Relaxed structures from a DFT study of these cases:
- the reaction MgCl2* + NH3(g) → MgCl2(NH3)* at a top Mg atom (originally bonded to 5 O) on bare MgO(100)
- the reaction MgCl2(NH3)* + 2 H* (on O) → Mg vacancy holding 2 H + MgCl2(NH3)(g) at a top Mg atom (originally bonded to 5 O) on bare MgO(100)
- the reaction Mg* + 2 HCl(g) + NH3(g) → Mg vacancy holding 2 H + MgCl2(NH3)(g) at a top Mg atom (originally bonded to 5 O) on bare MgO(100)
- the etch reaction MgO(s) + 2 HCl(g) + NH3(g) → MgCl2(NH3)(g) + H2O(g) of bulk MgO (Fm-3m)
- a top Mg atom (originally bonded to 5 O) carrying 2 Cl (the surface has 2 H on its O atoms) on bare MgO(100)
- a top Mg atom (originally bonded to 5 O) carrying 2 Cl and 1 NH3 (the surface has 2 H on its O atoms) on bare MgO(100)

They can include metastable forms and reference structures, such as a clean host or a free molecule. Learned potentials proposed many of the starting structures, and made any amorphous part.

A slab (Cl2H5Mg48NO48), relaxed in r2SCAN+rVV10 with the first 32 atoms held:
104
Lattice="11.8655 0 0 0 11.8655 0 0 0 25" pbc="T T F"
O 1.464 1.476 6
O 4.431 1.476 6
O 7.397 1.476 6
O 10.364 1.476 6
Mg 2.948 2.96 6.04
Mg 5.915 2.96 6.04
Mg 8.881 2.96 6.04
Mg 11.847 2.96 6.04
O 1.464 4.442 6
O 4.431 4.442 6
O 7.397 4.442 6
O 10.364 4.442 6
Mg 2.948 5.926 6.04
Mg 5.915 5.926 6.04
Mg 8.881 5.926 6.04
Mg 11.847 5.926 6.04
O 1.464 7.408 6
O 4.431 7.408 6
O 7.397 7.408 6
O 10.364 7.408 6
Mg 2.948 8.892 6.04
Mg 5.915 8.892 6.04
Mg 8.881 8.892 6.04
Mg 11.847 8.892 6.04
O 1.464 10.375 6
O 4.431 10.375 6
O 7.397 10.375 6
O 10.364 10.375 6
Mg 2.948 11.859 6.04
Mg 5.915 11.859 6.04
Mg 8.881 11.859 6.04
Mg 11.847 11.859 6.04
O 5.935 2.959 8.049
O 8.878 0.004 8.136
Mg 1.468 1.465 8.095
Mg 7.352 1.51 8.124
Mg 10.37 1.463 8.103
O 2.925 2.96 8.109
O 8.878 2.959 8.146
O 11.843 2.96 8.108
Mg 7.352 4.408 8.124
Mg 1.469 4.452 8.096
Mg 10.37 4.454 8.104
O 2.942 5.927 8.12
O 8.878 5.915 8.136
O 11.847 5.932 8.113
Mg 1.471 7.413 8.111
Mg 4.43 7.401 8.125
Mg 7.388 7.398 8.136
Mg 10.37 7.418 8.108
O 2.945 8.892 8.118
O 5.914 8.892 8.126
O 8.883 8.892 8.125
O 11.85 8.892 8.115
Mg 1.471 10.372 8.111
Mg 4.43 10.384 8.125
Mg 7.388 10.386 8.137
Mg 10.37 10.366 8.107
O 2.943 11.856 8.119
O 11.845 11.851 8.111
O 5.923 0.007 8.175
Mg 4.47 1.52 8.168
Mg 4.471 4.399 8.169
O 5.924 5.912 8.174
Mg 2.842 2.954 10.139
O 1.435 1.472 10.226
O 4.342 1.473 10.239
O 10.405 1.464 10.228
Mg 9.028 2.958 10.166
Mg 11.856 2.957 10.172
O 1.437 4.443 10.246
O 4.345 4.449 10.238
O 10.406 4.452 10.228
Mg 2.929 5.934 10.19
Mg 11.864 5.931 10.19
Mg 8.959 6.005 10.194
O 1.461 7.409 10.236
O 4.412 7.425 10.238
O 7.403 7.404 10.247
O 10.384 7.425 10.235
Mg 2.946 8.893 10.202
Mg 5.912 8.893 10.211
Mg 8.873 8.893 10.206
Mg 11.858 8.892 10.196
O 1.461 10.375 10.237
O 4.412 10.362 10.239
O 7.403 10.38 10.248
O 10.384 10.359 10.234
Mg 8.96 11.778 10.195
Mg 0 11.854 10.188
Mg 2.926 11.852 10.19
O 7.604 1.442 10.315
O 7.605 4.473 10.316
Mg 5.831 5.968 10.314
Mg 5.83 11.82 10.313
H 7.262 1.506 11.233
H 7.268 4.418 11.235
Mg 5.108 2.962 11.367
H 2.324 3.534 12.502
N 3.202 3.042 12.663
Cl 6.04 1.135 12.784
Cl 6.047 4.833 12.782
H 2.982 2.142 13.077
H 3.702 3.585 13.366

A slab (Cl2H5Mg48NO48), relaxed in r2SCAN+rVV10 with the first 32 atoms held:
104
Lattice="11.8655 0 0 0 11.8655 0 0 0 25" pbc="T T F"
O 1.464 1.476 6
O 4.431 1.476 6
O 7.397 1.476 6
O 10.364 1.476 6
Mg 2.948 2.96 6.04
Mg 5.915 2.96 6.04
Mg 8.881 2.96 6.04
Mg 11.847 2.96 6.04
O 1.464 4.442 6
O 4.431 4.442 6
O 7.397 4.442 6
O 10.364 4.442 6
Mg 2.948 5.926 6.04
Mg 5.915 5.926 6.04
Mg 8.881 5.926 6.04
Mg 11.847 5.926 6.04
O 1.464 7.408 6
O 4.431 7.408 6
O 7.397 7.408 6
O 10.364 7.408 6
Mg 2.948 8.892 6.04
Mg 5.915 8.892 6.04
Mg 8.881 8.892 6.04
Mg 11.847 8.892 6.04
O 1.464 10.375 6
O 4.431 10.375 6
O 7.397 10.375 6
O 10.364 10.375 6
Mg 2.948 11.859 6.04
Mg 5.915 11.859 6.04
Mg 8.881 11.859 6.04
Mg 11.847 11.859 6.04
O 2.955 0.004 8.137
Mg 1.469 1.461 8.116
Mg 10.35 1.467 8.129
O 2.957 2.968 8.148
O 5.901 2.994 8.067
O 11.852 2.959 8.126
Mg 1.462 4.436 8.117
Mg 4.449 4.427 8.056
Mg 7.37 4.396 8.123
Mg 10.349 4.429 8.137
O 2.955 5.917 8.127
O 5.914 5.923 8.135
O 8.871 5.918 8.134
O 11.852 5.923 8.123
Mg 1.455 7.418 8.106
Mg 4.424 7.422 8.1
Mg 7.411 7.419 8.102
Mg 10.373 7.415 8.106
O 2.938 8.881 8.108
O 5.91 8.875 8.106
O 8.896 8.881 8.102
O 11.851 8.891 8.115
Mg 1.469 10.381 8.121
Mg 4.428 10.382 8.107
Mg 7.406 10.382 8.106
Mg 10.365 10.38 8.115
O 5.909 11.851 8.142
O 8.886 11.857 8.123
O 11.853 11.854 8.117
Mg 4.491 1.507 8.193
Mg 7.349 1.507 8.207
O 8.865 2.965 8.182
O 10.397 1.449 10.236
O 1.459 1.466 10.245
Mg 2.896 2.889 10.194
Mg 11.843 2.947 10.205
H 5.057 3.767 10.169
O 10.374 4.448 10.239
Mg 11.847 5.923 10.201
Mg 2.885 5.98 10.173
Mg 8.958 5.998 10.193
Mg 5.918 6.066 10.16
O 1.456 7.412 10.232
O 4.411 7.39 10.239
O 7.407 7.436 10.225
O 10.383 7.421 10.231
Mg 2.943 8.902 10.19
Mg 5.924 8.903 10.191
Mg 8.886 8.904 10.186
Mg 11.848 8.901 10.199
O 4.412 10.322 10.176
O 7.422 10.317 10.171
O 1.466 10.369 10.241
O 10.374 10.363 10.233
Mg 5.924 11.694 10.25
Mg 2.966 11.836 10.234
Mg 8.882 11.815 10.222
Mg 11.851 11.849 10.203
O 7.423 1.386 10.283
Mg 8.942 2.856 10.331
O 1.499 4.443 10.259
O 4.431 4.501 10.266
O 7.4 4.648 10.306
O 4.427 1.492 10.355
H 7.413 4.299 11.223
Mg 6.069 2.001 11.632
Cl 8.063 3.191 12.765
Cl 5.895 11.81 12.82
H 3.944 3.17 13.121
N 4.954 3.087 13.163
H 5.33 3.993 13.418
H 5.16 2.459 13.937

A slab (Cl2H5Mg48NO48), relaxed in r2SCAN+rVV10 with the first 32 atoms held:
104
Lattice="11.8655 0 0 0 11.8655 0 0 0 25" pbc="T T F"
O 1.464 1.476 6
O 4.431 1.476 6
O 7.397 1.476 6
O 10.364 1.476 6
Mg 2.948 2.96 6.04
Mg 5.915 2.96 6.04
Mg 8.881 2.96 6.04
Mg 11.847 2.96 6.04
O 1.464 4.442 6
O 4.431 4.442 6
O 7.397 4.442 6
O 10.364 4.442 6
Mg 2.948 5.926 6.04
Mg 5.915 5.926 6.04
Mg 8.881 5.926 6.04
Mg 11.847 5.926 6.04
O 1.464 7.408 6
O 4.431 7.408 6
O 7.397 7.408 6
O 10.364 7.408 6
Mg 2.948 8.892 6.04
Mg 5.915 8.892 6.04
Mg 8.881 8.892 6.04
Mg 11.847 8.892 6.04
O 1.464 10.375 6
O 4.431 10.375 6
O 7.397 10.375 6
O 10.364 10.375 6
Mg 2.948 11.859 6.04
Mg 5.915 11.859 6.04
Mg 8.881 11.859 6.04
Mg 11.847 11.859 6.04
O 8.88 0.002 8.124
Mg 1.462 1.455 8.104
Mg 10.357 1.466 8.119
O 2.951 2.967 8.136
O 5.911 2.986 8.071
O 11.851 2.962 8.114
Mg 1.467 4.436 8.111
Mg 4.457 4.414 8.075
Mg 7.369 4.398 8.113
Mg 10.361 4.439 8.126
O 2.964 5.913 8.131
O 5.925 5.917 8.146
O 8.868 5.915 8.141
O 11.856 5.927 8.117
Mg 1.46 7.415 8.106
Mg 4.427 7.421 8.107
Mg 7.41 7.425 8.107
Mg 10.374 7.418 8.107
O 2.941 8.877 8.111
O 5.909 8.881 8.11
O 8.894 8.885 8.103
O 11.851 8.888 8.111
Mg 1.465 10.372 8.109
Mg 4.43 10.388 8.12
Mg 7.394 10.395 8.119
Mg 10.365 10.376 8.108
O 11.846 11.847 8.106
O 2.937 11.85 8.115
O 5.913 0.009 8.165
Mg 4.472 1.502 8.197
Mg 7.35 1.515 8.221
O 8.862 2.97 8.187
O 1.423 1.459 10.222
O 10.409 1.45 10.211
Mg 2.871 2.866 10.176
Mg 11.854 2.945 10.194
O 1.504 4.438 10.247
O 10.397 4.459 10.214
Mg 11.859 5.923 10.195
Mg 2.893 5.97 10.179
Mg 8.971 6.009 10.201
Mg 5.926 6.067 10.17
O 1.461 7.407 10.232
O 4.415 7.385 10.242
O 7.411 7.443 10.228
O 10.388 7.426 10.23
Mg 2.946 8.895 10.193
Mg 5.927 8.936 10.2
Mg 8.88 8.914 10.186
Mg 11.849 8.897 10.196
O 4.408 10.327 10.2
O 7.416 10.348 10.17
O 1.455 10.359 10.233
O 10.376 10.362 10.227
Mg 2.92 11.814 10.204
Mg 8.908 11.802 10.199
Mg 11.846 11.849 10.19
O 4.297 1.406 10.303
Mg 9.009 2.899 10.291
H 5.08 3.738 10.285
O 4.451 4.479 10.274
Mg 5.868 11.81 10.302
O 7.513 1.403 10.41
O 7.439 4.642 10.383
H 7.405 4.303 11.29
H 4.647 2.154 11.837
Mg 6.979 1.772 12.242
N 5.11 2.658 12.641
H 4.877 3.642 12.588
Cl 8.661 3.241 12.884
Cl 6.197 11.575 12.942
H 4.743 2.284 13.509

A slab (Cl2H5Mg48NO48), relaxed in r2SCAN+rVV10 with the first 32 atoms held:
104
Lattice="11.8655 0 0 0 11.8655 0 0 0 25" pbc="T T F"
O 1.464 1.476 6
O 4.431 1.476 6
O 7.397 1.476 6
O 10.364 1.476 6
Mg 2.948 2.96 6.04
Mg 5.915 2.96 6.04
Mg 8.881 2.96 6.04
Mg 11.847 2.96 6.04
O 1.464 4.442 6
O 4.431 4.442 6
O 7.397 4.442 6
O 10.364 4.442 6
Mg 2.948 5.926 6.04
Mg 5.915 5.926 6.04
Mg 8.881 5.926 6.04
Mg 11.847 5.926 6.04
O 1.464 7.408 6
O 4.431 7.408 6
O 7.397 7.408 6
O 10.364 7.408 6
Mg 2.948 8.892 6.04
Mg 5.915 8.892 6.04
Mg 8.881 8.892 6.04
Mg 11.847 8.892 6.04
O 1.464 10.375 6
O 4.431 10.375 6
O 7.397 10.375 6
O 10.364 10.375 6
Mg 2.948 11.859 6.04
Mg 5.915 11.859 6.04
Mg 8.881 11.859 6.04
Mg 11.847 11.859 6.04
Mg 4.399 1.428 8.125
Mg 1.453 1.475 8.119
Mg 10.376 1.47 8.11
O 2.967 2.955 8.116
O 8.877 2.957 8.116
O 11.859 2.96 8.098
Mg 10.375 4.446 8.11
Mg 1.441 4.457 8.107
O 2.927 5.945 8.101
O 5.911 5.895 8.12
O 8.88 5.928 8.12
O 11.847 5.939 8.1
Mg 1.453 7.419 8.11
Mg 4.428 7.419 8.122
Mg 7.399 7.405 8.13
Mg 10.359 7.407 8.121
O 2.944 8.897 8.114
O 5.916 8.887 8.117
O 8.88 8.883 8.117
O 11.843 8.891 8.114
Mg 1.455 10.365 8.108
Mg 4.44 10.372 8.139
Mg 7.404 10.365 8.132
Mg 10.363 10.369 8.121
O 8.888 11.843 8.118
O 11.857 11.847 8.103
O 2.946 11.859 8.125
O 5.91 0.018 8.155
Mg 7.452 1.433 8.185
O 5.892 2.952 8.166
Mg 4.369 4.498 8.155
Mg 7.461 4.471 8.163
H 5.959 3.052 9.135
O 1.458 1.48 10.223
O 4.251 1.456 10.241
O 7.454 1.458 10.239
O 10.414 1.453 10.168
Mg 2.889 3.042 10.17
Mg 11.853 2.959 10.2
O 1.431 4.459 10.213
O 4.305 4.529 10.239
O 10.402 4.463 10.164
Mg 5.896 5.868 10.19
Mg 8.889 5.906 10.241
Mg 11.833 5.93 10.19
Mg 2.905 5.972 10.197
O 1.452 7.42 10.231
O 4.424 7.42 10.228
O 7.389 7.378 10.236
O 10.359 7.407 10.238
Mg 2.948 8.889 10.199
Mg 5.913 8.863 10.212
Mg 8.882 8.875 10.207
Mg 11.837 8.889 10.205
O 7.421 10.335 10.228
O 1.448 10.361 10.23
O 4.423 10.373 10.224
O 10.371 10.366 10.235
Mg 2.869 11.788 10.206
Mg 8.922 11.851 10.238
Mg 11.839 11.859 10.192
Mg 9.033 2.959 10.256
O 7.402 4.405 10.266
Mg 6.002 11.776 10.334
H 4.603 1.476 11.156
Mg 6.824 2.819 11.625
H 4.787 4.302 12.06
Cl 5.67 0.768 12.721
Cl 8.874 3.004 12.789
N 5.455 3.98 12.779
H 5.863 4.779 13.252
H 4.973 3.426 13.478
